Relaxed point defects in InAl4Sb5 (Imm2)

Each is one defect in a periodic cell, named by the atoms that it adds and removes. Nearby atoms may have rearranged, and its site needn't be the most stable one. Unless it was free, the lattice is the bulk crystal's, which may come from another functional.

One interstitial Cl atom (Al20ClIn5Sb25, atomic moments summing to 0.5 μB), loosely relaxed in r2SCAN+rVV10:
51
Lattice="-8.803 0 6.2303 2.2007 11.0107 3.1152 -4.4015 0 -12.4606" pbc="T T T"
Sb -4.291 2.262 -10.694
Al -6.607 2.294 -9.344
Sb -6.622 0.022 -7.962
Sb -6.627 4.45 -7.778
Sb -2.227 8.621 -7.776
In -8.827 0.018 -6.252
In -4.388 0.063 -6.288
Al -4.418 4.506 -6.28
Al -4.436 8.8 -6.289
Al -8.811 4.464 -6.23
In -13.079 -0.001 -6.095
Sb -4.453 2.369 -4.705
Sb -8.796 6.619 -4.655
Sb -4.437 6.655 -4.711
Sb -8.794 2.331 -4.645
Al -2.219 2.45 -3.301
Al -11.031 6.511 -3.181
Al -2.234 6.7 -3.21
Al -6.604 2.283 -3.138
Al -6.594 6.587 -3.132
Al -10.899 2.31 -3.016
Sb -6.557 0.021 -1.74
Sb -6.588 4.43 -1.558
Sb -2.231 4.561 -1.611
Sb -2.221 8.763 -1.574
Sb -10.958 4.454 -1.482
Sb -6.596 8.717 -1.54
Sb -2.124 1.249 -1.019
Al -0.01 8.228 -0.212
Al -0.077 4.165 -0.053
Al -8.754 4.499 0.004
Al -4.398 4.476 -0.023
Al -8.806 8.748 -0.048
Al -4.395 8.771 -0.02
In -4.473 0.184 0.095
Sb -8.771 11.002 1.378
Sb -8.773 2.333 1.541
Sb -0.025 6.238 1.531
Sb -8.778 6.641 1.58
Sb -4.411 6.626 1.559
Cl -0.033 9.472 1.57
Sb -4.484 2.457 1.72
Al -6.589 6.556 3.109
Al -2.199 6.572 3.057
In -6.575 11.002 3.088
Al -6.666 2.313 3.182
Sb -2.203 8.745 4.621
Sb -6.645 4.43 4.745
Sb -6.571 8.683 4.686
Al -4.373 8.742 6.193
Sb -4.426 11.002 7.599

One interstitial Cl atom (Al40ClIn10Sb50, charge -1), relaxed in r2SCAN+rVV10:
101
Lattice="2.2007 -11.0107 9.3455 8.803 0 -12.4606 6.6022 11.0107 9.3455" pbc="T T T"
Sb 6.595 0.018 -7.925
Sb 11.024 4.393 -7.765
Al 8.792 -4.459 -6.176
In 8.829 -0.009 -6.249
Sb 8.796 -6.633 -4.628
Sb 8.793 -2.304 -4.619
Sb 8.813 2.308 -4.647
Sb 13.238 6.596 -4.619
Al 11.006 -6.547 -3.11
Al 6.605 -2.273 -3.101
Al 11.006 -2.256 -3.122
Al 6.624 2.247 -3.122
Al 11.007 2.248 -3.127
Al 11.019 6.548 -3.125
Sb 2.202 -0.018 -1.707
Sb 6.628 0 -1.723
Sb 11.01 -0.001 -1.712
Sb 11.014 -8.671 -1.516
Sb 6.586 -4.413 -1.508
Sb 11.012 -4.395 -1.525
Sb 6.598 4.398 -1.528
Sb 10.973 4.396 -1.533
Sb 15.294 8.787 -1.529
Al 8.811 -8.755 -0.009
Al 8.801 -4.459 -0.01
Al 13.212 -4.462 0.002
In 4.429 0.042 -0.018
In 8.812 -0.014 0.009
In 13.211 -0.008 0.001
Al 8.789 4.438 0.007
Al 13.152 4.418 0.011
Al 13.15 8.779 0.012
Al 4.354 -4.463 0.056
Sb 4.509 -6.713 1.596
Sb 8.84 -6.608 1.587
Sb 8.848 -2.331 1.597
Sb 13.229 -2.326 1.595
Sb 4.515 -2.228 1.594
Sb 4.4 2.323 1.608
Sb 8.804 2.304 1.602
Sb 13.193 2.299 1.608
Sb 8.812 6.589 1.595
Sb 13.22 6.6 1.579
Al 2.198 -2.371 3.026
In 6.599 -10.992 3.125
Al 6.66 -6.59 3.134
Al 11.034 -6.565 3.114
Al 11.035 -2.27 3.113
Al 15.421 -2.289 3.116
Al 6.667 -2.229 3.125
Al 2.201 2.228 3.126
Al 6.6 2.239 3.111
Al 11.004 2.228 3.118
Al 15.418 2.255 3.086
Al 6.609 6.548 3.122
Al 11.023 6.55 3.116
Sb 2.192 -0.064 4.46
Sb 11 -0.019 4.532
Sb 15.398 -0.003 4.474
Sb 6.625 0.007 4.551
Sb 6.608 -8.699 4.748
Sb 6.598 -4.404 4.694
Sb 11.01 -4.415 4.705
Sb 6.598 4.385 4.696
Sb 11.027 4.383 4.691
Sb 11.029 8.7 4.696
Sb 2.205 -4.414 4.83
Al 4.383 -8.772 6.232
Al 8.797 -4.461 6.223
In 4.365 -0.02 6.195
In 13.224 -0.019 6.219
In 17.573 0.049 6.209
Al 8.813 4.433 6.191
Al 4.406 4.459 6.242
Al 8.811 8.762 6.172
Al 4.42 -4.459 6.281
In 8.815 0.017 6.272
Al 13.209 4.449 6.252
Sb 8.811 6.606 7.7
Sb 4.413 -6.627 7.836
Sb 4.413 -2.307 7.84
Sb 8.795 -2.331 7.827
Sb 13.176 -2.33 7.823
Sb 4.386 2.293 7.794
Sb 13.22 2.293 7.813
Sb 8.813 2.337 7.853
Al 10.987 -2.284 9.342
Al 6.567 2.205 9.317
Al 11.04 2.199 9.338
Al 6.606 -6.568 9.359
Al 6.606 -2.268 9.351
Al 6.672 6.548 9.408
Sb 6.61 -0.022 10.75
Sb 10.998 -0.039 10.756
Sb 6.61 -4.412 10.934
Sb 6.503 4.292 10.937
Cl 8.8 6.553 10.929
Al 8.806 4.524 12.403
In 8.798 0.027 12.477
Sb 8.8 -2.313 14.036
Sb 8.811 2.356 14.036

One interstitial O atom (Al20In5OSb25, charge -2), loosely relaxed in r2SCAN+rVV10:
51
Lattice="-8.803 0 6.2303 2.2007 11.0107 3.1152 -4.4015 0 -12.4606" pbc="T T T"
Sb -4.451 2.353 -10.881
Al -6.63 2.254 -9.333
Sb -6.629 0.015 -7.889
Sb -2.343 4.138 -7.782
Sb -6.66 4.419 -7.761
Sb -2.365 8.901 -7.806
In -8.834 0.024 -6.185
Al -8.828 4.439 -6.183
Al -4.46 4.408 -6.238
Al -4.462 8.805 -6.227
Sb -4.298 6.604 -4.713
Sb -8.828 2.316 -4.57
Sb -4.435 2.286 -4.641
Sb -8.753 6.611 -4.632
Al -2.165 2.317 -3.206
Al -6.485 6.548 -3.182
In -2.105 10.991 -3.184
Al -11.077 2.029 -3.116
Al -6.605 2.213 -3.081
Al -2.195 6.562 -3.04
Al -10.501 6.526 -2.579
Sb -2.29 0.038 -1.816
Sb -6.573 4.403 -1.56
Sb -6.577 8.663 -1.55
Sb -2.208 4.387 -1.487
Sb -2.216 8.712 -1.476
O -9.225 6.541 -1.223
Al -8.907 4.962 -0.305
Al -8.92 8.141 -0.326
In -0.111 0.126 -0.108
In -4.425 0.024 0.002
In -8.977 0.094 0.012
Al -4.418 4.447 0.019
Al -4.424 8.774 0.021
Al -0.013 4.571 0.077
Al -0.014 8.674 0.064
Sb -8.807 10.678 1.225
Sb -8.828 2.531 1.437
Sb -4.483 10.997 1.477
Sb -4.444 2.323 1.63
Sb -4.374 6.609 1.605
Sb -8.728 6.572 1.833
Sb 0.224 6.627 1.76
Al -6.716 2.268 3.067
Al -2.113 6.571 3.077
Al -6.509 6.571 3.247
Sb -6.623 0.031 4.527
Sb -2.247 8.694 4.714
Sb -6.62 4.368 4.754
Sb -6.619 8.756 4.751
Al -4.432 8.771 6.257

One interstitial O atom (Al20In5OSb25, charge -1, atomic moments summing to 0.5 μB), loosely relaxed in r2SCAN+rVV10:
51
Lattice="-8.803 0 6.2303 2.2007 11.0107 3.1152 -4.4015 0 -12.4606" pbc="T T T"
Sb -4.455 2.343 -10.88
Al -6.629 2.251 -9.326
Sb -6.626 0.009 -7.884
Sb -2.348 4.105 -7.787
Sb -6.655 4.416 -7.759
Sb -2.373 8.891 -7.805
In -8.839 0.029 -6.199
Al -8.823 4.447 -6.188
Al -4.463 4.4 -6.239
Al -4.466 8.803 -6.224
Sb -4.299 6.594 -4.711
Sb -8.828 2.313 -4.579
Sb -4.436 2.279 -4.636
Sb -8.756 6.617 -4.64
Al -2.19 2.33 -3.183
Al -6.492 6.553 -3.191
In -2.121 10.977 -3.167
Al -11.073 2.015 -3.147
Al -6.608 2.215 -3.092
Al -2.207 6.558 -3.036
Al -10.506 6.525 -2.601
Sb -2.286 0.035 -1.806
Sb -6.567 4.403 -1.561
Sb -6.578 8.666 -1.552
Sb -2.204 4.393 -1.464
Sb -2.211 8.703 -1.46
O -9.231 6.529 -1.247
Al -8.921 8.127 -0.358
Al -8.903 4.954 -0.341
In -0.11 0.121 -0.104
In -4.423 0.026 0.009
In -8.964 0.103 -0.023
Al -4.422 4.453 0.026
Al -4.43 8.77 0.022
Al -0.006 4.573 0.086
Al -0.005 8.678 0.07
Sb -8.822 10.665 1.245
Sb -8.843 2.532 1.468
Sb -4.468 11.003 1.472
Sb -4.434 2.324 1.63
Sb -4.366 6.613 1.612
Sb -8.728 6.555 1.845
Sb 0.231 6.619 1.775
Al -6.693 2.305 3.072
Al -2.111 6.572 3.084
Al -6.494 6.596 3.248
Sb -6.634 0.043 4.521
Sb -2.243 8.696 4.714
Sb -6.619 4.39 4.762
Sb -6.622 8.784 4.758
Al -4.426 8.785 6.248

One interstitial O atom (Al40In10OSb50), loosely relaxed in r2SCAN+rVV10:
101
Lattice="2.2007 -11.0107 9.3455 8.803 0 -12.4606 6.6022 11.0107 9.3455" pbc="T T T"
Sb 6.593 0.027 -7.929
Sb 11.072 4.385 -7.7
In 8.925 -0.029 -6.343
Al 8.815 -4.444 -6.238
Sb 8.822 -6.607 -4.657
Sb 8.81 -2.299 -4.666
Sb 8.836 2.265 -4.679
Sb 13.401 6.694 -4.428
In 10.916 -10.789 -3.242
Al 11.019 -6.495 -3.11
Al 6.623 -2.268 -3.139
Al 10.997 -2.241 -3.129
Al 6.638 2.223 -3.148
Al 11.008 2.252 -3.119
Al 11.043 6.557 -3.123
Sb 2.204 -0.04 -1.685
Sb 6.596 -0.019 -1.722
Sb 11.005 0.002 -1.7
Sb 6.67 -4.427 -1.562
Sb 11.041 -8.593 -1.482
Sb 11.035 -4.361 -1.509
Sb 6.615 4.371 -1.544
Sb 10.988 4.409 -1.54
Sb 15.069 9.419 -1.118
Al 8.806 -8.738 -0.02
Al 4.481 -4.49 -0.049
Al 8.833 -4.458 0.008
Al 13.232 -4.498 0.023
In 4.414 -0.017 0.023
In 8.793 -0.004 0.004
In 13.213 -0.048 0.014
Al 8.797 4.443 0.005
Al 13.19 4.43 -0.03
Al 12.869 8.72 0.094
Sb 4.405 -2.37 1.546
Sb 4.406 -6.623 1.582
Sb 8.824 -6.612 1.598
Sb 13.233 -2.363 1.626
Sb 8.783 -2.32 1.6
Sb 4.385 2.312 1.597
Sb 8.785 2.315 1.602
Sb 13.181 2.307 1.561
Sb 8.787 6.593 1.598
Sb 13.187 6.562 1.6
Al 2.02 -2.589 2.729
In 6.576 -11.001 3.143
Al 6.607 -6.572 3.112
Al 11.038 -6.58 3.118
Al 6.571 -2.264 3.117
Al 11 -2.282 3.1
Al 6.58 2.245 3.115
Al 10.995 2.231 3.09
Al 15.376 2.286 3.064
Al 6.598 6.527 3.137
Al 10.986 6.532 3.129
Al 15.429 -2.288 3.167
Al 2.238 2.174 3.194
Sb 2.303 -0.219 4.38
Sb 6.579 -0.005 4.521
Sb 10.986 -0.022 4.5
Sb 15.314 0.035 4.451
Sb 6.602 -8.689 4.734
Sb 2.178 -4.435 4.654
Sb 6.611 -4.416 4.694
Sb 11.031 -4.422 4.696
Sb 6.596 4.385 4.729
Sb 11.017 4.367 4.69
Sb 11.012 8.684 4.71
Al 8.818 -4.479 6.226
Al 4.388 -4.424 6.195
In 4.356 0.044 6.224
In 8.784 -0.029 6.217
In 13.166 0.013 6.238
Al 8.82 4.388 6.207
Al 13.224 4.434 6.209
Al 8.804 8.726 6.219
Al 4.405 -8.78 6.259
Al 4.462 4.536 6.356
Sb 4.397 -6.585 7.797
Sb 4.379 -2.298 7.809
Sb 8.735 -2.343 7.816
Sb 13.025 -2.322 7.797
Sb 8.809 2.278 7.829
Sb 13.204 2.321 7.828
Sb 8.901 6.548 7.755
Sb 4.415 2.337 7.854
Al 6.605 -6.578 9.33
Al 6.555 -2.299 9.337
Al 6.611 2.21 9.342
Al 11.004 2.239 9.344
Al 10.889 -2.272 9.358
Al 6.941 6.539 9.549
Sb 6.601 -0.046 10.746
Sb 10.992 -0.014 10.753
O 7.517 7.72 10.755
Sb 6.612 -4.436 10.934
Sb 6.631 4.318 10.974
In 8.79 -0.038 12.471
Al 8.824 4.373 12.497
Sb 8.798 -2.346 14.071
Sb 8.818 2.255 14.082

One interstitial B atom (Al20BIn5Sb25, charge -1), loosely relaxed in r2SCAN+rVV10:
51
Lattice="-8.803 0 6.2303 2.2007 11.0107 3.1152 -4.4015 0 -12.4606" pbc="T T T"
Sb -4.368 2.141 -10.992
Al -6.525 2.174 -9.419
Sb -6.501 4.317 -7.823
Sb -2.33 4.348 -7.634
Sb -2.024 8.429 -7.464
Al -8.701 4.365 -6.349
In -4.414 0.041 -6.177
Al -4.473 4.546 -6.062
Al -4.348 8.581 -6.135
Sb -8.509 6.659 -5.054
Sb -4.346 10.943 -4.861
Sb -8.752 2.325 -4.641
Sb -4.402 2.326 -4.563
Sb -4.605 6.608 -4.408
Al -10.692 6.49 -3.604
Al -11.014 2.367 -3.207
Al -2.241 6.565 -3.175
Al -6.597 2.251 -3.062
Al -2.113 2.257 -3.14
In -10.92 10.66 -3.115
In -6.547 10.973 -3.115
Al -7.914 6.507 -2.451
B -9.927 6.341 -1.676
Sb -10.976 0.241 -1.6
Sb -2.189 4.406 -1.552
Sb -6.607 4.382 -1.49
Sb -6.651 8.687 -1.463
Sb -2.182 8.676 -1.53
In -4.303 0.035 -0.096
Al -8.865 4.851 -0.12
Al 0.05 8.713 -0.06
Al 0.023 4.364 -0.048
Al -4.379 4.46 -0.006
Al -4.389 8.722 -0.017
In -8.753 0.199 0.072
Al -8.665 8.97 0.248
Sb 0.106 10.97 1.34
Sb -4.392 10.981 1.413
Sb 0.074 6.541 1.537
Sb -4.369 2.3 1.579
Sb -8.754 2.57 1.564
Sb -4.328 6.594 1.599
Sb -8.711 6.74 1.737
Al -6.597 2.271 3.088
Al -2.111 6.526 3.118
Al -6.498 6.59 3.177
Sb -2.004 8.73 4.603
Sb -6.545 4.39 4.696
Sb -6.531 8.789 4.669
Al -4.241 8.893 6.02
Sb -4.328 11.007 7.604

One interstitial B atom (Al20BIn5Sb25, charge -3), loosely relaxed in r2SCAN+rVV10:
51
Lattice="-8.803 0 6.2303 2.2007 11.0107 3.1152 -4.4015 0 -12.4606" pbc="T T T"
Sb -4.478 2.306 -10.93
Al -6.652 2.23 -9.343
Sb -6.762 0.063 -7.812
Sb -6.607 4.411 -7.785
Sb -2.112 8.754 -7.775
In -4.376 0.107 -6.403
Al -8.855 4.511 -6.291
Al -4.441 4.504 -6.225
Al -4.275 8.907 -6.161
Sb -8.945 2.227 -4.941
Sb -4.401 2.35 -4.673
Sb -8.76 6.685 -4.671
Sb -4.536 6.685 -4.641
Al -6.786 2.289 -3.408
Al -11.014 2.31 -3.273
Al -10.945 6.615 -3.155
Al -2.263 2.349 -3.067
Al -2.448 6.544 -3.025
Al -6.651 6.568 -3.004
In -6.792 10.373 -2.789
Sb -10.952 0.041 -1.855
Sb -2.215 0.007 -1.783
Sb -6.617 0.251 -1.759
Sb -6.771 4.247 -1.715
Sb -2.103 8.806 -1.654
Sb -11.096 4.419 -1.622
Sb -2.42 4.452 -1.379
Sb -6.29 7.763 -0.612
Al 0.116 8.797 -0.161
Al -8.906 4.444 -0.088
Al -0.063 4.465 -0.06
In -4.403 0.033 -0.021
Al -8.741 8.678 0.028
Al -4.786 4.548 0.085
Al -4.047 9.021 0.089
B -5.609 6.208 0.992
Sb 0.151 6.647 1.474
Sb -8.885 2.344 1.582
Sb -4.438 2.355 1.583
Sb -9.214 6.539 1.573
Sb -4.069 7.451 2.161
Al -6.822 6.282 2.678
Al -6.644 2.233 3.079
Al -1.884 6.573 3.148
In -6.62 10.998 3.096
Sb -6.565 8.503 4.439
Sb -6.678 4.415 4.616
Sb -2.03 8.729 4.743
Al -4.41 8.759 6.048
In -8.753 0.011 6.088
Sb -4.327 10.973 7.517

One interstitial B atom (Al20BIn5Sb25, charge -2, atomic moments summing to 0.4 μB), loosely relaxed in r2SCAN+rVV10:
51
Lattice="-8.803 0 6.2303 2.2007 11.0107 3.1152 -4.4015 0 -12.4606" pbc="T T T"
Sb -4.469 2.32 -10.92
Al -6.643 2.238 -9.348
Sb -6.775 0.064 -7.831
Sb -2.122 8.752 -7.769
Sb -6.617 4.385 -7.744
In -4.384 0.128 -6.433
Al -8.863 4.498 -6.254
Al -4.438 4.497 -6.203
Al -4.293 8.903 -6.172
Sb -8.944 2.206 -4.925
Sb -4.409 2.337 -4.664
Sb -8.776 6.686 -4.657
Sb -4.523 6.69 -4.645
Al -6.784 2.262 -3.398
Al -11.007 2.317 -3.26
Al -2.267 2.356 -3.067
Al -10.958 6.612 -3.138
Al -2.434 6.549 -3.022
Al -6.644 6.572 -3.021
In -6.791 10.376 -2.808
Sb -10.949 0.045 -1.856
Sb -2.178 0.004 -1.799
Sb -6.626 0.246 -1.706
Sb -6.801 4.249 -1.733
Sb -2.089 8.836 -1.68
Sb -11.101 4.421 -1.605
Sb -2.445 4.452 -1.376
Sb -6.316 7.782 -0.639
Al 0.107 8.775 -0.157
Al -8.91 4.457 -0.076
Al -0.086 4.475 -0.051
In -8.852 0.009 0.007
In -4.367 0.048 -0.047
Al -8.762 8.679 0.048
Al -4.092 9.11 -0.005
Al -4.829 4.486 0.067
B -5.648 6.188 0.948
Sb 0.115 6.651 1.506
Sb -4.439 2.342 1.595
Sb -8.887 2.362 1.593
Sb -9.158 6.544 1.609
Sb -3.845 7.203 1.761
Al -6.759 6.319 2.727
Al -6.651 2.245 3.089
Al -1.866 6.58 3.283
Sb -6.548 8.526 4.455
Sb -6.672 4.427 4.637
Sb -2.078 8.773 4.755
In -8.749 0.019 6.117
Al -4.427 8.778 6.097
Sb -4.337 10.995 7.538

One interstitial B atom (Al20BIn5Sb25, atomic moments summing to 0.5 μB), loosely relaxed in r2SCAN+rVV10:
51
Lattice="-8.803 0 6.2303 2.2007 11.0107 3.1152 -4.4015 0 -12.4606" pbc="T T T"
Sb -4.364 2.184 -10.936
Al -6.54 2.181 -9.386
Sb -6.52 4.335 -7.808
Sb -2.323 4.406 -7.719
Sb -2.037 8.455 -7.538
Al -8.729 4.372 -6.334
In -4.418 0.026 -6.168
Al -4.467 4.574 -6.087
Al -4.355 8.569 -6.149
Sb -8.586 6.645 -4.972
Sb -4.33 10.93 -4.871
Sb -8.736 2.307 -4.664
Sb -4.367 2.338 -4.596
Sb -4.595 6.607 -4.408
Al -10.782 6.527 -3.522
Al -10.961 2.311 -3.204
Al -2.232 6.561 -3.181
In -6.55 10.975 -3.162
Al -6.571 2.249 -3.104
Al -2.132 2.255 -3.11
In -10.91 10.773 -3.123
Al -7.822 6.499 -2.425
Sb -10.99 0.2 -1.605
B -9.839 6.345 -1.607
Sb -6.567 4.352 -1.496
Sb -2.175 4.414 -1.546
Sb -6.622 8.705 -1.485
Sb -2.168 8.667 -1.528
In -4.324 0.021 -0.064
Al -8.802 4.76 -0.095
In -8.743 0.152 0.031
Al 0.03 4.375 -0.038
Al -4.353 4.463 0.005
Al -4.373 8.723 -0.021
Al 0.049 8.721 -0.048
Al -8.653 8.952 0.197
Sb -4.372 10.988 1.39
Sb 0.09 10.964 1.374
Sb 0.029 6.552 1.55
Sb -4.361 2.304 1.581
Sb -8.801 2.516 1.551
Sb -4.348 6.6 1.595
Sb -8.721 6.732 1.696
Al -6.605 2.306 3.053
Al -2.151 6.533 3.128
Al -6.516 6.59 3.164
Sb -6.547 0.024 4.465
Sb -2.043 8.715 4.638
Sb -6.558 4.401 4.689
Sb -6.543 8.777 4.673
Al -4.28 8.871 6.061

One interstitial B atom (Al40BIn10Sb50, charge +1), relaxed in r2SCAN+rVV10:
101
Lattice="2.2007 -11.0107 9.3455 8.803 0 -12.4606 6.6022 11.0107 9.3455" pbc="T T T"
Sb 6.593 0.006 -7.936
Sb 10.995 4.411 -7.753
Al 8.752 -4.446 -6.187
In 8.789 0.007 -6.214
Sb 8.79 -6.612 -4.628
Sb 8.786 -2.303 -4.616
Sb 8.793 2.33 -4.628
Sb 13.174 6.624 -4.644
Al 10.993 -6.556 -3.106
Al 6.583 -2.255 -3.103
Al 10.99 -2.26 -3.109
Al 6.593 2.263 -3.114
Al 10.99 2.255 -3.115
Al 10.981 6.562 -3.101
Sb 2.207 0.021 -1.73
Sb 6.597 0.009 -1.71
Sb 10.989 0.002 -1.711
Sb 10.995 -8.693 -1.502
Sb 6.574 -4.392 -1.51
Sb 10.987 -4.403 -1.517
Sb 6.588 4.41 -1.524
Sb 10.979 4.405 -1.523
Sb 15.376 8.698 -1.491
Al 8.786 -8.754 -0.001
Al 4.367 -4.448 0.038
Al 8.781 -4.45 0.004
Al 13.189 -4.448 0.006
In 4.396 0.04 -0.001
In 8.791 0.009 0.011
In 13.186 0.002 0.003
Al 8.781 4.458 0.012
Al 13.142 4.463 0.044
Al 13.148 8.742 0.041
Sb 4.423 -6.612 1.587
Sb 8.8 -6.607 1.587
Sb 4.42 -2.292 1.585
Sb 8.796 -2.311 1.595
Sb 13.189 -2.313 1.599
Sb 4.387 2.343 1.603
Sb 8.792 2.328 1.604
Sb 13.198 2.311 1.611
Sb 8.783 6.616 1.589
Sb 13.168 6.608 1.624
Al 6.614 -6.561 3.134
Al 10.997 -6.551 3.122
Al 2.238 -2.254 3.105
Al 10.992 -2.25 3.114
Al 6.612 -2.239 3.126
Al 15.392 -2.243 3.102
Al 2.195 2.264 3.119
Al 6.591 2.272 3.111
Al 10.988 2.263 3.117
Al 15.407 2.265 3.113
Al 6.583 6.577 3.114
Al 10.961 6.563 3.14
Sb 2.184 0.007 4.524
Sb 6.587 0.02 4.522
Sb 10.991 0.007 4.52
Sb 15.388 0.002 4.521
Sb 6.593 -8.693 4.721
Sb 2.165 -4.374 4.743
Sb 6.607 -4.394 4.699
Sb 10.994 -4.395 4.705
Sb 6.589 4.423 4.701
Sb 10.994 4.408 4.714
Sb 10.99 8.701 4.722
Al 4.376 -8.732 6.206
Al 4.433 -4.442 6.244
Al 8.8 -4.445 6.243
In 4.39 0.01 6.236
In 8.79 0.002 6.233
In 13.186 0.013 6.24
Al 8.786 4.447 6.225
Al 4.393 4.461 6.231
Al 13.189 4.471 6.249
Al 8.781 8.78 6.213
Sb 4.385 -6.601 7.817
Sb 4.383 -2.302 7.83
Sb 8.792 -2.307 7.83
Sb 13.188 -2.309 7.827
Sb 4.387 2.335 7.83
Sb 8.809 2.327 7.823
Sb 13.196 2.33 7.83
Sb 8.807 6.621 7.81
In 2.213 -10.965 9.307
Al 6.59 -6.537 9.349
Al 10.988 -2.251 9.346
Al 6.591 -2.242 9.34
Al 6.606 2.241 9.303
Al 11 2.248 9.34
Al 6.597 6.556 9.311
Sb 6.588 0.018 10.753
Sb 10.984 0.004 10.753
Sb 6.583 -4.383 10.935
Sb 6.541 4.406 10.948
B 8.286 6.634 11.142
Al 8.812 4.533 12.411
In 8.787 0.035 12.472
In 13.184 0.004 12.467
Sb 8.782 2.375 14.034
Sb 8.784 -2.295 14.051

One interstitial Fe atom (Al20FeIn5Sb25, charge +2, atomic moments summing to 3.5 μB), loosely relaxed in r2SCAN+rVV10:
51
Lattice="-8.803 0 6.2303 2.2007 11.0107 3.1152 -4.4015 0 -12.4606" pbc="T T T"
Sb -4.411 2.318 -10.873
Al -6.572 2.262 -9.326
Sb -6.602 4.409 -7.763
Sb -2.201 8.684 -7.746
In -8.8 0.005 -6.225
In -4.436 0.001 -6.243
Al -8.786 4.449 -6.229
Al -4.409 4.459 -6.237
Al -4.395 8.752 -6.242
Sb -4.425 11.002 -4.843
Sb -4.426 2.319 -4.65
Sb -8.825 6.602 -4.654
Sb -4.391 6.603 -4.65
Sb -8.83 2.316 -4.631
Al -6.63 2.279 -3.154
Al -6.611 6.664 -3.187
Al -11.024 2.262 -3.122
Al -2.284 2.256 -3.092
Al -11.006 6.559 -3.104
Al -2.213 6.57 -3.108
In -10.988 11.007 -3.092
Sb -11.034 0.004 -1.726
Sb -6.577 0.007 -1.693
Sb -11.011 4.392 -1.529
Sb -2.168 4.409 -1.541
Sb -6.587 4.467 -1.541
Sb -6.625 8.706 -1.492
Sb -2.197 8.711 -1.516
Fe -6.687 2.194 -0.083
Al 0.021 4.45 0.005
Al -8.833 4.478 -0.003
Al -4.357 4.495 -0.019
Al -8.826 8.742 0.009
Al -4.406 8.695 -0.037
Al 0.003 8.739 -0.011
Sb 0.05 11.001 1.378
Sb -8.804 2.322 1.635
Sb -4.411 2.318 1.577
Sb -8.804 6.605 1.607
Sb -4.391 6.607 1.611
Sb 0.017 6.601 1.579
Al -6.601 6.553 3.119
Al -2.173 6.552 3.105
In -6.674 10.969 3.116
In -2.107 10.953 3.126
Al -6.598 2.249 3.168
Sb -6.583 4.411 4.709
Sb -6.589 8.68 4.72
Sb -2.195 8.662 4.722
Al -4.392 8.758 6.226
Sb -4.398 10.992 7.646

One interstitial Fe atom (Al20FeIn5Sb25, charge +4, atomic moments summing to 3.6 μB), relaxed in r2SCAN+rVV10:
51
Lattice="-8.803 0 6.2303 2.2007 11.0107 3.1152 -4.4015 0 -12.4606" pbc="T T T"
Sb -4.37 2.326 -10.881
Fe -4.389 0.023 -9.489
Al -6.625 2.317 -9.372
Sb -6.569 0.003 -7.937
Sb -6.572 4.427 -7.765
Sb -2.179 8.706 -7.761
Al -8.787 4.492 -6.274
Al -4.376 4.48 -6.266
Al -4.431 8.73 -6.259
In -8.884 0.028 -6.18
In -4.379 0.011 -6.117
Sb -8.741 2.36 -4.658
Sb -8.761 6.635 -4.675
Sb -4.363 6.605 -4.651
Sb -4.359 2.366 -4.633
Al -10.926 2.332 -3.151
Al -10.972 6.525 -3.218
Al -6.575 6.564 -3.157
Al -2.165 6.561 -3.15
Al -6.558 2.295 -3.137
Al -2.159 2.274 -3.144
Sb -6.601 0.009 -1.769
Sb -10.989 0.021 -1.72
Sb -6.55 8.685 -1.552
Sb -10.976 4.448 -1.532
Sb -6.557 4.423 -1.547
Sb -2.186 4.398 -1.544
Sb -2.182 8.65 -1.518
Al -8.754 4.486 -0.059
Al 0.028 4.546 -0.101
In -4.42 0.018 -0.035
Al -4.371 4.476 -0.028
Al -8.735 8.744 -0.036
Al -4.381 8.748 -0.02
Al 0.021 8.75 -0.04
In -8.684 0.027 0.053
Sb -0.028 11.004 1.367
Sb -4.382 2.316 1.562
Sb -8.791 2.368 1.571
Sb -8.783 6.603 1.564
Sb -4.381 6.601 1.575
Sb 0 6.608 1.585
Al -6.581 2.309 3.052
Al -6.581 6.583 3.066
Al -2.197 6.575 3.09
Sb -6.547 0.021 4.441
Sb -6.569 4.416 4.673
Sb -6.601 8.681 4.691
Sb -2.187 8.71 4.676
In -8.783 0.019 6.076
Al -4.386 8.762 6.164

One interstitial Fe atom (Al20FeIn5Sb25, charge -2, atomic moments summing to 1.9 μB), loosely relaxed in r2SCAN+rVV10:
51
Lattice="-8.803 0 6.2303 2.2007 11.0107 3.1152 -4.4015 0 -12.4606" pbc="T T T"
Sb -4.403 2.365 -10.832
Al -6.595 2.294 -9.308
Sb -6.61 0.029 -7.906
Sb -2.225 8.732 -7.778
Sb -6.596 4.448 -7.737
In -4.373 0.012 -6.23
Al -8.783 4.517 -6.171
Al -4.367 4.485 -6.229
Al -4.403 8.804 -6.229
Sb -8.818 2.321 -4.658
Sb -4.379 2.341 -4.637
Sb -8.791 6.692 -4.617
Sb -4.402 6.65 -4.637
Al -6.613 2.248 -3.162
Al -10.989 2.323 -3.092
Al -2.169 2.333 -3.116
Al -10.996 6.552 -3.089
Al -2.239 6.598 -3.05
Al -6.597 6.656 -3.097
In -6.683 11.009 -3.149
Sb -2.172 0.031 -1.77
Sb -10.996 0.039 -1.741
Sb -6.66 0.061 -1.651
Sb -6.628 4.429 -1.66
Sb -10.909 4.426 -1.458
Sb -2.278 4.425 -1.466
Sb -6.587 8.74 -1.463
Sb -2.171 8.74 -1.462
Al 0.141 8.775 -0.06
In 0.002 0.062 -0.014
Al -0.045 4.511 0.038
Al -8.848 8.797 -0.013
Al -4.37 8.842 0.045
Al -4.534 4.53 0.116
Al -8.671 4.581 0.141
Fe -6.606 3.372 0.823
Sb -8.803 2.198 1.542
Sb -4.365 2.207 1.622
Sb -4.37 6.723 1.636
Sb 0 6.665 1.621
Sb -8.854 6.757 1.676
Al -6.62 5.277 2.209
Al -2.191 6.617 3.147
In -2.165 10.964 3.064
Al -6.6 2.438 3.16
In -6.681 10.796 3.216
Sb -6.642 0.065 4.448
Sb -6.588 8.359 4.566
Sb -6.604 4.498 4.824
Sb -2.226 8.722 4.762
Al -4.538 8.81 6.174
